Relaxed surfaces of WGe (P4/nmm)

Miller indices refer to the conventional cell with roughly a = 3.3 Å, c = 5.7 Å. A slab's termination, or an adsorbate's site, needn't be the most stable one. Unless it was free, the lattice is the bulk crystal's, which may come from another functional.

A (001) slab (4 Ge and 4 W atoms), relaxed in r2SCAN:
8
Lattice="3.2517 0 0 0 3.2517 0 0 0 24.6725" pbc="T T F"
Ge 2.439 2.439 7.348
W 0.813 0.813 8.645
W 2.439 2.439 10.202
Ge 0.813 0.813 11.513
Ge 2.439 2.439 13.159
W 0.813 0.813 14.471
W 2.439 2.439 16.028
Ge 0.813 0.813 17.324

A (001) slab with H2O added as an adsorbate (16 Ge, 2 H, 1 O and 16 W atoms), relaxed in r2SCAN with the first 16 atoms held:
35
Lattice="6.5035 0 0 0 6.5035 0 0 0 24.6725" pbc="T T F"
Ge 2.439 2.439 6.098
Ge 5.691 2.439 6.098
Ge 2.439 5.691 6.098
Ge 5.691 5.691 6.098
W 0.813 0.813 7.395
W 4.065 0.813 7.395
W 0.813 4.065 7.395
W 4.065 4.065 7.395
W 2.439 2.439 8.952
W 5.691 2.439 8.952
W 2.439 5.691 8.952
W 5.691 5.691 8.952
Ge 0.813 0.813 10.263
Ge 4.065 0.813 10.263
Ge 0.813 4.065 10.263
Ge 4.065 4.065 10.263
Ge 2.44 2.44 11.919
Ge 5.688 2.441 11.92
Ge 2.441 5.688 11.92
Ge 5.689 5.689 11.919
W 0.812 0.812 13.173
W 4.066 4.066 13.19
W 4.064 0.813 13.269
W 0.813 4.064 13.268
W 2.436 2.435 14.779
W 5.696 2.432 14.783
W 2.432 5.695 14.783
W 5.694 5.694 14.783
Ge 0.815 0.815 15.987
Ge 4.064 4.064 15.995
Ge 4.066 0.811 16.231
Ge 0.811 4.066 16.231
H 2.211 1.144 18.636
H 1.128 2.211 18.643
O 1.258 1.26 18.728

A (001) slab with NH3 added as an adsorbate (16 Ge, 3 H, 1 N and 16 W atoms), relaxed in r2SCAN with the first 16 atoms held:
36
Lattice="6.5035 0 0 0 6.5035 0 0 0 24.6725" pbc="T T F"
Ge 2.439 2.439 6.098
Ge 5.691 2.439 6.098
Ge 2.439 5.691 6.098
Ge 5.691 5.691 6.098
W 0.813 0.813 7.395
W 4.065 0.813 7.395
W 0.813 4.065 7.395
W 4.065 4.065 7.395
W 2.439 2.439 8.952
W 5.691 2.439 8.952
W 2.439 5.691 8.952
W 5.691 5.691 8.952
Ge 0.813 0.813 10.263
Ge 4.065 0.813 10.263
Ge 0.813 4.065 10.263
Ge 4.065 4.065 10.263
Ge 2.434 2.445 11.917
Ge 5.695 2.445 11.917
Ge 2.434 5.685 11.917
Ge 5.696 5.685 11.917
W 4.065 0.812 13.14
W 0.813 4.065 13.183
W 0.813 0.813 13.274
W 4.065 4.064 13.275
W 2.452 2.425 14.777
W 5.678 2.425 14.777
W 2.452 5.703 14.778
W 5.678 5.703 14.778
Ge 4.065 0.815 15.991
Ge 0.813 4.064 15.98
Ge 0.813 0.808 16.281
Ge 4.065 4.068 16.281
N 4.065 0.877 18.224
H 4.065 1.856 18.488
H 3.231 0.419 18.572
H 4.898 0.419 18.572

A (001) slab with NH3 added as an adsorbate (16 Ge, 3 H, 1 N and 16 W atoms), relaxed in r2SCAN with the first 16 atoms held:
36
Lattice="6.5035 0 0 0 6.5035 0 0 0 24.6725" pbc="T T F"
Ge 2.439 2.439 6.098
Ge 5.691 2.439 6.098
Ge 2.439 5.691 6.098
Ge 5.691 5.691 6.098
W 0.813 0.813 7.395
W 4.065 0.813 7.395
W 0.813 4.065 7.395
W 4.065 4.065 7.395
W 2.439 2.439 8.952
W 5.691 2.439 8.952
W 2.439 5.691 8.952
W 5.691 5.691 8.952
Ge 0.813 0.813 10.263
Ge 4.065 0.813 10.263
Ge 0.813 4.065 10.263
Ge 4.065 4.065 10.263
Ge 2.438 2.439 11.92
Ge 5.692 2.439 11.921
Ge 2.438 5.691 11.918
Ge 5.691 5.691 11.918
W 0.814 0.81 13.232
W 4.064 0.811 13.227
W 0.814 4.067 13.232
W 4.064 4.067 13.227
W 2.438 2.439 14.779
W 5.686 2.439 14.781
W 2.446 5.691 14.789
W 5.689 5.691 14.786
Ge 0.81 0.815 16.091
Ge 4.066 0.822 16.088
Ge 0.81 4.063 16.091
Ge 4.066 4.056 16.088
H 2.246 1.63 18.801
H 2.246 3.248 18.801
N 2.785 2.439 19.09
H 2.791 2.439 20.103
